Relaxed structures from a DFT study of these cases:
- Sn on Ga's site with added H near the interface of amorphous Al2O3 on amorphous InGa3Zn2O8
- Sn on Ga's site near the interface of amorphous Al2O3 on amorphous InGa3Zn2O8

They can include metastable forms and reference structures, such as a clean host or a free molecule. Learned potentials proposed many of the starting structures, and made any amorphous part.

A periodic cell (Al52Ga29HIn10O158SnZn20, charge +2), relaxed in r2SCAN:
271
Lattice="11 0 0 0 11 0 0 0 25.3497" pbc="T T T"
Ga 8.373 3.801 0.218
O 7.876 9.351 0.227
O 0.259 9.895 0.244
In 2.528 3.907 0.424
Zn 7.558 0.3 0.643
Zn 3.616 0.695 0.638
Ga 5.575 5.186 0.943
Ga 9.592 9.05 0.902
O 5.878 7.162 0.965
O 3.716 5.494 1.142
Ga 3.233 7.3 1.063
O 5.802 3.142 1.218
O 8.914 5.357 1.201
In 10.908 6.124 1.161
O 1.405 7.714 1.209
O 9.018 2.718 1.611
O 0.411 0.954 1.748
O 3.006 2.3 1.668
Zn 10.961 2.851 1.686
O 3.284 10.12 1.685
Zn 1.431 9.793 1.841
O 6.292 0.301 2.115
O 9.01 10.505 2.129
O 0.795 4.467 2.315
O 9.844 7.716 2.294
Ga 6.026 2.019 2.617
O 6.008 5.401 2.815
Zn 8.323 6.363 2.814
O 3.913 7.839 2.758
Ga 5.651 7.236 3.005
Ga 10.32 0.337 3.111
Zn 8.635 3.602 3.223
Ga 2.796 1.982 3.432
O 7.284 7.92 3.353
Ga 3.817 9.872 3.402
In 7.309 9.964 3.384
O 0.379 9.762 3.546
O 4.639 2.437 3.89
Zn 4.803 4.474 3.909
O 1.127 6.721 3.895
Ga 10.801 7.978 3.859
O 7.267 2.346 3.964
O 2.784 0.315 4.101
Ga 1.32 4.83 4.056
O 10.016 1.717 4.322
O 8.735 5.122 4.298
O 5.413 9.931 4.321
Zn 2.951 7.134 4.448
O 1.732 2.928 4.556
O 3.167 5.133 4.723
O 8.539 10.579 4.981
O 5.066 7.247 5.145
O 3.01 8.966 5.113
Zn 1.557 10.282 5.096
Ga 8.315 1.437 5.229
O 10.011 7.747 5.476
Ga 5.471 2.339 5.592
Zn 10.737 2.905 5.736
O 5.886 4.154 5.654
O 0.555 4.672 5.816
Ga 4.804 8.965 5.802
O 6.686 1.113 6.226
In 7.804 4.932 6.162
Zn 4.765 5.801 6.336
O 8.809 2.815 6.5
In 2.469 3.804 6.502
In 9.11 9.269 6.506
O 0.233 10.129 6.456
Zn 10.742 6.243 6.59
O 4.005 2.302 6.771
O 7.089 8.872 7.122
O 4.735 10.277 7.141
O 0.961 2.417 7.442
O 9.13 5.743 7.482
O 1.341 7.036 7.458
Zn 0.85 0.515 7.625
O 6.252 5.883 7.608
O 3.62 5.077 7.742
Ga 0.786 8.702 7.674
Sn 6.633 10.714 7.727
O 8.66 0.158 8.151
O 4.103 8.067 8.377
O 10.06 8.745 8.376
Ga 4.418 1.876 8.494
In 8.105 2.363 8.489
O 1.835 9.964 8.476
In 6.113 7.591 8.744
Ga 3.676 9.797 8.675
O 6.191 1.382 8.794
Zn 2.788 6.589 8.79
Ga 5.402 4.737 8.963
Ga 0.396 2.83 9.196
O 7.127 4.045 9.206
Zn 8.768 5.152 9.261
O 3.669 0.507 9.366
O 9.697 3.333 9.532
O 0.154 0.921 9.586
O 4.401 3.278 9.664
O 6.271 9.915 9.738
O 1.588 4.07 9.822
Ga 9.51 0.024 9.892
Ga 9.451 7.994 9.914
O 4.946 6.165 10.059
O 7.663 7.685 10.081
H 6.919 9.28 10.138
Zn 1.885 0.169 10.256
O 9.865 6.3 10.459
O 8.249 1.204 10.589
O 1.904 6.965 10.566
Zn 6.325 0.676 10.713
Ga 3.016 3.412 10.863
O 9.829 9.547 10.973
O 2.907 9.748 11.104
In 0.605 5.452 11.228
O 2.315 1.783 11.414
In 9.179 2.708 11.754
Zn 7.922 6.4 11.777
Ga 4.543 6.327 11.851
Ga 2.168 8.269 11.866
O 5.216 1.16 12.145
O 0.009 3.602 12.096
O 3.536 4.689 12.084
O 8.197 4.533 12.165
Zn 3.634 0.117 12.368
O 6.146 6.965 12.448
O 10.28 1.07 12.791
Ga 1.057 1.534 12.798
O 3.519 7.507 12.916
Ga 9.895 9.191 12.87
O 8.543 7.934 12.967
O 0.643 8.384 13.001
O 0.63 5.717 13.316
O 1.994 0.027 13.422
Ga 6.169 1.93 13.495
O 8.024 2.145 13.628
Ga 6.792 8.311 13.587
O 5.998 3.745 13.701
Zn 4.096 4.122 13.805
O 6.581 10.112 13.778
Al 0.197 4.116 13.908
Al 7.833 4.161 13.856
O 1.41 2.798 14.016
Al 0.71 7.131 14.309
O 9.739 10.08 14.466
Ga 9.445 0.981 14.596
O 9.542 4.043 14.594
O 7.521 5.671 14.807
Al 3.776 7.546 14.778
O 4.226 5.75 14.987
O 5.783 7.666 15.094
O 3.429 9.338 15.063
Al 2.059 10.499 15.096
O 5.539 1.413 15.18
O 2.132 6.876 15.255
Al 6.5 10.888 15.338
O 10.356 7.334 15.377
O 3.327 3.473 15.533
Al 5.893 5.842 15.63
Al 1.538 2.545 15.805
O 0.872 4.346 15.793
Al 2.564 5.195 15.849
Al 8.79 6.552 15.769
O 8.092 0.415 15.927
O 10.579 1.946 15.864
O 2.349 0.976 16.007
Al 9.986 9.052 15.992
O 0.747 9.681 16.006
O 8.283 8.281 16.076
Al 4.829 2.755 16.209
Al 9.839 3.59 16.382
O 5.853 4.187 16.499
O 5.781 9.847 16.532
Al 4.118 9.386 16.717
Al 6.626 8.26 16.756
O 9.054 5.217 16.942
O 8.15 2.913 16.96
O 4.131 7.68 17.028
O 6.761 6.424 17.181
Al 7.377 4.469 17.378
Al 8.048 1.254 17.491
O 2.658 5.342 17.595
O 2.986 10.232 17.643
O 4.382 1.996 17.687
O 1.643 2.608 17.739
Al 1.234 9.659 17.738
Al 2.772 1.055 17.903
O 10.271 9.164 18.055
O 10.425 3.503 18.176
Al 2.957 7.012 18.155
O 1.492 7.997 18.221
O 6.618 0.668 18.34
Al 1.311 4.365 18.362
O 9.457 0.852 18.483
Al 0.023 1.835 18.52
O 6.951 8.589 18.475
O 1.007 0.246 18.552
O 0.235 5.757 18.599
Al 9.569 5.094 18.941
Al 7.353 6.885 18.942
Al 10.861 7.469 18.944
O 7.604 4.827 19.096
O 9.104 6.91 19.068
Al 5.213 1.606 19.227
Al 9.544 10.274 19.331
Al 6.476 10.117 19.378
O 3.476 0.969 19.678
O 4.844 9.383 19.693
O 3.549 6.832 19.788
O 6.029 2.971 20.136
O 2.018 4.255 20.069
O 6.066 6.492 20.108
O 0.589 1.918 20.226
O 8.053 10.106 20.238
Al 1.11 0.166 20.45
Al 6.249 4.751 20.532
O 5.806 0.515 20.634
O 2.23 9.749 20.599
O 9.882 4.718 20.659
O 0.289 7.524 20.667
Al 5.007 7.865 20.672
O 10.559 10.334 20.738
Al 3.892 10.517 20.679
Al 3.041 5.525 20.836
Al 1.423 3.035 21.238
Al 6.651 1.878 21.475
O 4.478 4.682 21.457
Al 0.135 5.846 21.509
Al 1.836 8.155 21.53
O 6.332 8.595 21.701
O 1.877 6.252 21.933
O 3.694 8.14 21.94
Al 7.706 9.581 21.899
O 8.338 2.359 21.96
O 7.28 4.903 22.043
Al 8.976 4.236 22.14
O 1.116 0.42 22.252
O 2.8 2.457 22.256
O 0.504 3.967 22.378
O 4.024 10.914 22.495
Al 10.734 10.186 22.557
Al 4.223 3.422 22.681
O 9.874 6.029 22.749
O 9.208 9.062 22.699
O 7.207 0.084 22.885
O 5.72 2.497 22.852
Al 2.59 0.823 23.033
O 0.918 8.84 23.027
Al 8.535 1.355 23.432
Al 6.671 5.751 23.479
Al 9.328 7.474 23.508
Al 5.481 10.761 23.539
Al 4.277 7.904 23.555
O 5.119 6.413 23.7
O 10.045 0.488 23.849
O 9.339 3.772 23.939
Al 0.105 3.953 24.05
O 7.685 7.093 24.048
O 5.439 9.124 24.242
O 4.114 3.495 24.446
O 2.159 0.555 24.686
O 2.925 8.006 24.692
Al 5.775 2.597 24.759
O 6.709 4.53 24.834
Al 1.098 8.391 24.764
O 5.2 0.865 24.888
O 7.613 1.926 24.855
O 0.992 5.161 24.973
O 10.331 7.682 24.963
O 0.564 2.597 25.09
Al 6.676 8.152 25.083
Al 0.444 0.755 25.187

A periodic cell (Al52Ga29HIn10O158SnZn20), relaxed in r2SCAN:
271
Lattice="11 0 0 0 11 0 0 0 25.3497" pbc="T T T"
Ga 8.351 3.851 0.189
O 7.839 9.335 0.2
O 0.27 9.877 0.236
In 2.498 3.868 0.429
Zn 7.596 0.332 0.66
Zn 3.596 0.65 0.668
O 5.621 7.162 0.772
Ga 5.514 5.198 0.933
Ga 9.575 9.051 0.87
Ga 3.352 7.308 1.021
O 3.655 5.449 1.139
O 8.915 5.405 1.142
O 5.726 3.155 1.172
In 10.938 6.144 1.195
O 1.456 7.695 1.18
O 9.004 2.754 1.533
O 2.937 2.252 1.677
Zn 10.942 2.802 1.718
O 3.271 10.074 1.706
O 0.352 0.915 1.786
Zn 1.408 9.735 1.874
O 8.994 10.531 2.018
O 6.262 0.328 2.095
O 0.737 4.443 2.326
O 9.834 7.745 2.274
Ga 5.988 2.056 2.58
O 5.974 5.422 2.773
Zn 8.287 6.359 2.753
O 3.872 7.794 2.782
O 7.222 7.906 3.147
Ga 10.222 0.305 3.193
Zn 8.707 3.641 3.176
Ga 5.569 7.194 3.262
In 7.288 9.944 3.301
Ga 3.82 9.783 3.429
Ga 2.755 1.94 3.455
O 0.367 9.764 3.564
O 4.59 2.453 3.843
O 7.266 2.478 3.823
Zn 4.731 4.496 3.869
O 1 6.721 3.925
Ga 10.704 8.012 3.896
O 2.845 0.268 4.126
Ga 1.242 4.802 4.065
O 9.967 1.889 4.229
O 8.713 5.168 4.266
O 5.447 9.698 4.279
Zn 2.851 7.085 4.466
O 1.675 2.859 4.595
O 3.06 5.09 4.628
O 8.72 10.694 4.671
Ga 8.231 1.51 5.088
O 4.992 7.027 5.098
Zn 1.619 10.238 5.127
O 3.056 8.891 5.163
O 9.825 7.834 5.472
Ga 5.387 2.339 5.555
O 5.841 4.149 5.59
Zn 10.626 2.94 5.783
O 0.462 4.68 5.802
O 6.587 1.023 5.906
Ga 4.888 8.805 5.864
In 7.761 4.903 6.123
Zn 4.725 5.66 6.435
O 0.229 10.11 6.397
O 8.695 2.807 6.466
In 2.364 3.754 6.511
Zn 10.667 6.325 6.533
In 9.068 9.473 6.493
O 3.991 2.329 6.783
O 6.456 8.492 6.915
O 4.687 10.382 7.048
O 9.104 5.684 7.436
O 1.233 7.123 7.435
Sn 6.712 10.549 7.448
O 0.903 2.43 7.544
Zn 0.438 0.562 7.657
O 3.361 5.134 7.659
O 6.21 5.688 7.724
Ga 0.74 8.796 7.722
O 9.581 0.57 8.356
Ga 4.567 1.824 8.435
O 10 8.749 8.36
In 8.29 2.299 8.538
O 3.962 8.103 8.458
Ga 3.634 9.878 8.504
O 1.756 10.123 8.507
O 6.362 1.309 8.605
Zn 2.663 6.606 8.739
In 5.987 7.545 8.756
Ga 5.683 4.655 9.204
Zn 8.896 5.173 9.248
Ga 0.515 2.828 9.346
O 3.83 0.495 9.396
O 7.342 3.957 9.447
O 4.529 3.254 9.616
O 9.822 3.392 9.604
O 6.374 9.845 9.614
O 1.707 4.098 9.91
Ga 9.443 8.027 9.91
O 7.674 7.568 10.015
H 7.031 9.24 10.028
O 5 6.119 10.111
Ga 9.776 0.182 10.175
Zn 2.082 0.219 10.299
O 0.402 1.148 10.253
O 9.94 6.348 10.477
Zn 6.36 0.581 10.572
O 1.948 6.99 10.61
O 8.281 1.197 10.657
Ga 3.178 3.444 10.861
O 9.873 9.539 11.034
O 2.981 9.781 11.205
In 0.661 5.47 11.259
O 2.6 1.863 11.587
In 9.183 2.776 11.742
Zn 7.935 6.414 11.744
Ga 4.56 6.37 11.883
Ga 2.205 8.311 11.894
O 5.36 1.094 12.102
O 0.042 3.616 12.13
O 3.626 4.722 12.105
O 8.238 4.581 12.231
Zn 3.692 0.189 12.424
O 6.172 6.989 12.466
Ga 1.083 1.594 12.715
O 10.29 1.113 12.834
Ga 9.929 9.162 12.904
O 3.532 7.514 12.966
O 8.573 7.909 13
O 0.684 8.39 13.055
O 1.988 0.073 13.427
O 0.679 5.716 13.358
Ga 6.226 1.915 13.46
Ga 6.824 8.306 13.608
O 8.061 2.186 13.677
O 6.017 3.729 13.713
Zn 4.122 4.112 13.818
O 6.622 10.096 13.811
Al 0.213 4.119 13.927
Al 7.85 4.157 13.893
O 1.383 2.783 14.049
Al 0.744 7.133 14.342
O 9.746 10.076 14.486
Ga 9.477 0.992 14.598
O 9.568 4.078 14.639
O 7.524 5.662 14.847
Al 3.789 7.553 14.813
O 4.236 5.747 15.013
O 5.795 7.662 15.116
O 3.428 9.351 15.082
Al 2.051 10.514 15.079
O 5.557 1.407 15.157
O 2.151 6.878 15.308
Al 6.519 10.89 15.349
O 10.377 7.334 15.4
O 3.341 3.463 15.535
Al 5.898 5.84 15.652
Al 1.535 2.534 15.816
O 0.895 4.345 15.844
Al 8.814 6.543 15.769
O 8.109 0.419 15.939
O 10.585 1.948 15.917
Al 2.586 5.184 15.864
O 2.353 0.97 16.028
Al 9.994 9.054 16.005
O 0.754 9.688 16.018
O 8.293 8.264 16.096
Al 4.847 2.739 16.194
Al 9.848 3.595 16.405
O 5.858 4.177 16.512
O 5.79 9.849 16.541
Al 4.123 9.405 16.73
Al 6.629 8.256 16.766
O 8.156 2.92 16.979
O 9.055 5.226 16.968
O 4.133 7.695 17.034
O 6.744 6.417 17.21
Al 7.377 4.474 17.389
Al 8.052 1.256 17.498
O 2.675 5.339 17.612
O 4.396 1.982 17.675
Al 1.246 9.668 17.745
O 2.991 10.236 17.668
O 1.652 2.606 17.755
Al 2.779 1.059 17.908
Al 2.953 7.018 18.15
O 10.267 9.166 18.062
O 10.434 3.512 18.191
O 1.491 8.004 18.227
O 6.625 0.658 18.342
Al 1.296 4.373 18.342
O 9.458 0.861 18.492
Al 0.027 1.837 18.512
O 6.95 8.584 18.488
O 0.998 0.248 18.559
O 0.227 5.774 18.574
Al 9.569 5.105 18.945
Al 10.856 7.477 18.946
Al 7.347 6.881 18.958
O 7.608 4.826 19.107
O 9.098 6.916 19.091
Al 5.221 1.593 19.219
Al 9.544 10.282 19.334
Al 6.468 10.105 19.397
O 3.479 0.977 19.674
O 4.819 9.384 19.662
O 3.541 6.832 19.783
O 6.049 2.948 20.121
O 1.975 4.269 20.066
O 6.047 6.477 20.102
O 0.568 1.92 20.23
O 8.057 10.126 20.234
Al 1.085 0.173 20.461
Al 6.233 4.732 20.523
O 5.798 0.498 20.627
Al 4.994 7.864 20.648
O 2.202 9.762 20.582
O 9.893 4.716 20.657
O 0.288 7.518 20.668
O 10.545 10.329 20.75
Al 3.87 10.509 20.669
Al 3.028 5.521 20.821
Al 1.397 3.045 21.236
O 4.454 4.629 21.388
Al 6.651 1.855 21.474
Al 0.135 5.845 21.529
Al 1.824 8.169 21.527
O 6.34 8.613 21.621
O 8.335 2.353 21.946
O 1.884 6.259 21.935
O 3.678 8.196 21.899
Al 7.703 9.593 21.892
O 7.274 4.889 22.023
Al 8.969 4.235 22.127
O 2.771 2.454 22.241
O 1.095 0.421 22.26
O 0.496 3.978 22.392
O 3.999 10.932 22.474
Al 10.72 10.185 22.576
Al 4.2 3.413 22.655
O 9.844 6.034 22.738
O 9.191 9.059 22.702
O 5.698 2.491 22.83
O 7.187 0.101 22.859
Al 2.568 0.828 23.043
O 0.911 8.84 23.023
Al 8.526 1.371 23.437
Al 6.643 5.749 23.444
O 5.071 6.379 23.469
Al 9.299 7.469 23.52
Al 4.265 7.892 23.503
Al 5.455 10.779 23.519
O 10.019 0.478 23.86
O 9.323 3.751 23.913
O 7.641 7.096 24.032
Al 0.087 3.926 24.067
O 5.429 9.125 24.16
O 4.076 3.491 24.413
O 2.933 7.992 24.648
O 2.146 0.542 24.693
Al 5.733 2.591 24.743
O 7.565 1.927 24.832
O 6.678 4.553 24.813
Al 1.114 8.376 24.765
O 5.143 0.866 24.865
O 0.959 5.137 24.984
O 10.327 7.679 24.951
O 0.553 2.568 25.094
Al 6.624 8.163 25.066
Al 0.436 0.73 25.235

A periodic cell (Al52Ga29HIn10O158SnZn20, charge +2), relaxed in r2SCAN:
271
Lattice="11 0 0 0 11 0 0 0 25.3497" pbc="T T T"
Ga 8.352 3.845 0.223
O 7.815 9.362 0.248
O 0.264 9.895 0.278
In 2.514 3.896 0.432
Zn 7.368 0.282 0.616
Zn 3.612 0.661 0.649
O 5.615 7.205 0.806
Ga 9.557 9.093 0.902
Ga 5.544 5.243 0.973
Ga 3.427 7.33 1.021
O 5.796 3.19 1.226
O 8.927 5.403 1.19
O 3.683 5.459 1.194
In 10.955 6.168 1.219
O 1.5 7.712 1.215
O 8.979 2.775 1.631
O 0.385 0.98 1.747
O 3.006 2.269 1.668
Zn 10.917 2.861 1.65
O 3.284 10.087 1.712
Zn 1.43 9.69 1.876
O 6.209 0.334 2.196
O 8.954 10.524 2.155
O 0.788 4.438 2.303
O 9.818 7.771 2.29
Ga 6.017 2.085 2.629
O 5.979 5.503 2.845
Zn 8.272 6.393 2.752
O 3.909 7.814 2.841
Ga 10.283 0.374 3.088
Zn 8.641 3.694 3.229
O 7.257 7.957 3.262
Ga 2.793 1.972 3.434
Ga 5.598 7.272 3.398
Ga 3.848 9.86 3.422
In 7.253 9.994 3.424
O 0.34 9.8 3.579
O 4.615 2.52 3.877
Zn 4.709 4.543 3.867
O 0.897 6.667 3.853
Ga 10.676 8.033 3.901
O 7.254 2.443 3.966
O 2.843 0.309 4.141
Ga 1.237 4.774 4.058
O 10.001 1.739 4.332
O 8.707 5.215 4.306
Zn 2.708 7.123 4.292
O 5.372 9.753 4.424
O 1.739 2.922 4.566
O 3.087 5.216 4.695
O 8.494 10.639 5.005
O 2.847 8.866 5.101
Zn 1.53 10.336 5.089
Ga 8.283 1.505 5.211
O 5.234 7.271 5.297
Ga 5.446 2.446 5.57
O 5.874 4.253 5.635
O 10.02 7.924 5.59
Zn 10.733 2.834 5.822
O 0.492 4.655 5.815
Ga 4.472 8.851 5.985
O 6.617 1.162 6.159
In 7.795 4.948 6.185
H 6.885 8.332 6.309
Zn 4.766 5.807 6.411
O 8.768 2.806 6.539
In 2.413 3.857 6.521
Zn 10.707 6.271 6.569
In 9.323 9.586 6.586
O 4.009 2.429 6.748
O 0.454 10.263 6.651
O 4.59 10.391 7.036
O 7.213 8.839 7.079
O 0.974 2.404 7.434
O 9.135 5.726 7.478
O 1.272 7.021 7.493
Sn 6.476 10.743 7.597
O 6.245 5.976 7.699
Zn 1.478 0.526 7.789
O 3.583 5.092 7.755
Ga 0.822 8.707 7.784
O 4.152 8.076 7.978
O 8.513 0.075 8.065
Ga 4.395 1.989 8.476
In 8.056 2.333 8.534
O 10.087 8.943 8.522
Zn 2.808 6.647 8.746
O 6.115 1.357 8.788
O 1.946 9.672 8.79
Ga 3.828 9.806 8.778
O 3.217 0.707 8.931
Ga 5.425 4.803 9.001
In 6.072 7.674 8.95
Ga 0.372 2.753 9.185
O 7.122 4.05 9.211
Zn 8.742 5.205 9.284
O 5.771 9.831 9.42
O 9.677 3.271 9.541
O 0.188 0.846 9.606
O 4.444 3.329 9.705
O 1.596 3.973 9.819
Ga 9.566 10.875 9.775
O 4.828 6.252 10.048
O 7.784 7.312 10
Ga 9.501 7.93 9.963
Zn 1.888 0.092 10.372
O 10.074 6.256 10.353
O 8.268 1.054 10.504
Zn 6.373 0.393 10.637
O 2.042 6.957 10.593
Ga 3.026 3.368 10.869
O 9.777 9.485 11.022
O 3.11 9.767 11.13
In 0.718 5.406 11.22
O 2.406 1.727 11.468
In 9.208 2.619 11.707
Zn 7.885 6.318 11.801
Ga 4.466 6.332 11.867
Ga 2.229 8.306 11.863
O 5.309 1.046 12.066
O 0.038 3.541 12.086
O 8.239 4.471 12.138
O 3.505 4.673 12.091
O 6.111 6.95 12.401
Zn 3.704 0.112 12.486
O 10.304 1.026 12.797
Ga 1.075 1.516 12.798
Ga 9.886 9.131 12.886
O 3.513 7.514 12.968
O 8.535 7.858 12.975
O 0.672 8.364 12.972
O 0.661 5.675 13.302
Ga 6.197 1.88 13.425
O 2.007 10.985 13.423
O 8.047 2.105 13.591
O 6.009 3.695 13.636
Ga 6.78 8.267 13.567
Zn 4.119 4.097 13.801
Al 7.854 4.105 13.828
O 6.591 10.068 13.759
Al 0.205 4.078 13.889
O 1.424 2.767 14.024
Al 0.743 7.101 14.277
O 9.741 10.037 14.47
Ga 9.462 0.945 14.593
O 9.553 4.012 14.583
O 7.526 5.629 14.771
Al 3.784 7.529 14.836
O 4.236 5.722 14.985
O 5.537 1.377 15.118
O 5.801 7.633 15.088
O 3.446 9.333 15.076
Al 2.065 10.474 15.108
O 2.134 6.845 15.266
O 10.374 7.306 15.33
Al 6.505 10.858 15.313
O 3.338 3.445 15.526
Al 5.908 5.806 15.616
Al 8.813 6.51 15.718
Al 1.541 2.519 15.809
O 0.874 4.316 15.794
Al 2.568 5.161 15.844
O 8.09 0.398 15.908
O 10.587 1.917 15.864
O 2.356 0.955 16.008
Al 10.004 9.009 15.99
O 0.754 9.656 16.014
O 8.307 8.229 16.076
Al 4.841 2.712 16.182
Al 9.851 3.569 16.375
O 5.875 4.141 16.46
O 5.8 9.817 16.517
Al 6.649 8.228 16.744
Al 4.133 9.38 16.734
O 9.057 5.197 16.918
O 8.164 2.887 16.954
O 4.11 7.66 16.991
O 6.747 6.387 17.172
Al 7.385 4.442 17.364
Al 8.051 1.227 17.481
O 2.659 5.316 17.59
O 2.987 10.217 17.649
O 4.403 1.961 17.668
O 1.65 2.588 17.741
Al 1.238 9.643 17.75
Al 2.782 1.041 17.908
Al 2.951 6.988 18.141
O 10.275 9.142 18.058
O 10.43 3.489 18.174
O 1.494 7.979 18.227
O 6.626 0.636 18.334
Al 1.305 4.349 18.357
O 9.461 0.832 18.473
Al 0.024 1.818 18.517
O 6.947 8.556 18.467
O 1.005 0.233 18.558
O 0.232 5.744 18.588
Al 9.569 5.078 18.942
Al 7.351 6.852 18.934
Al 10.857 7.452 18.944
O 7.61 4.803 19.083
O 9.101 6.889 19.063
Al 5.229 1.58 19.221
Al 9.548 10.258 19.329
Al 6.477 10.085 19.382
O 3.49 0.96 19.672
O 4.828 9.37 19.658
O 3.559 6.807 19.768
O 6.051 2.939 20.135
O 1.998 4.248 20.068
O 6.065 6.465 20.1
O 0.576 1.912 20.229
O 8.059 10.09 20.228
Al 1.089 0.163 20.46
Al 6.243 4.724 20.53
O 5.813 0.486 20.634
Al 5.004 7.849 20.642
O 2.209 9.755 20.591
O 9.879 4.717 20.665
O 0.278 7.518 20.669
O 10.546 10.324 20.749
Al 3.881 10.496 20.671
Al 3.039 5.511 20.825
Al 1.4 3.038 21.242
O 4.468 4.634 21.42
Al 6.661 1.848 21.483
Al 0.129 5.846 21.523
Al 1.821 8.159 21.526
O 6.334 8.6 21.646
O 1.882 6.255 21.923
O 3.681 8.181 21.892
Al 7.705 9.578 21.892
O 8.342 2.355 21.975
O 7.278 4.888 22.041
Al 8.972 4.225 22.142
O 1.094 0.416 22.262
O 2.775 2.457 22.258
O 0.49 3.978 22.388
O 4.008 10.937 22.486
Al 10.721 10.178 22.572
Al 4.213 3.404 22.671
O 9.193 9.059 22.719
O 9.866 6.033 22.765
O 7.207 0.097 22.874
O 5.706 2.467 22.855
Al 2.568 0.826 23.033
O 0.912 8.836 23.037
Al 8.538 1.367 23.461
Al 6.657 5.761 23.458
O 5.09 6.403 23.528
Al 9.32 7.472 23.541
Al 4.273 7.911 23.497
Al 5.471 10.793 23.51
O 10.037 0.48 23.873
O 9.327 3.769 23.951
Al 0.093 3.97 24.063
O 7.66 7.103 24.066
O 5.431 9.146 24.171
O 4.101 3.477 24.441
O 2.163 0.544 24.692
O 2.948 8.007 24.661
Al 5.764 2.618 24.767
O 6.685 4.572 24.843
Al 1.123 8.383 24.778
O 5.237 0.846 24.925
O 7.591 1.941 24.87
O 0.974 5.169 24.996
O 10.332 7.699 24.989
O 0.57 2.596 25.078
Al 6.62 8.173 25.064
Al 0.448 0.748 25.204
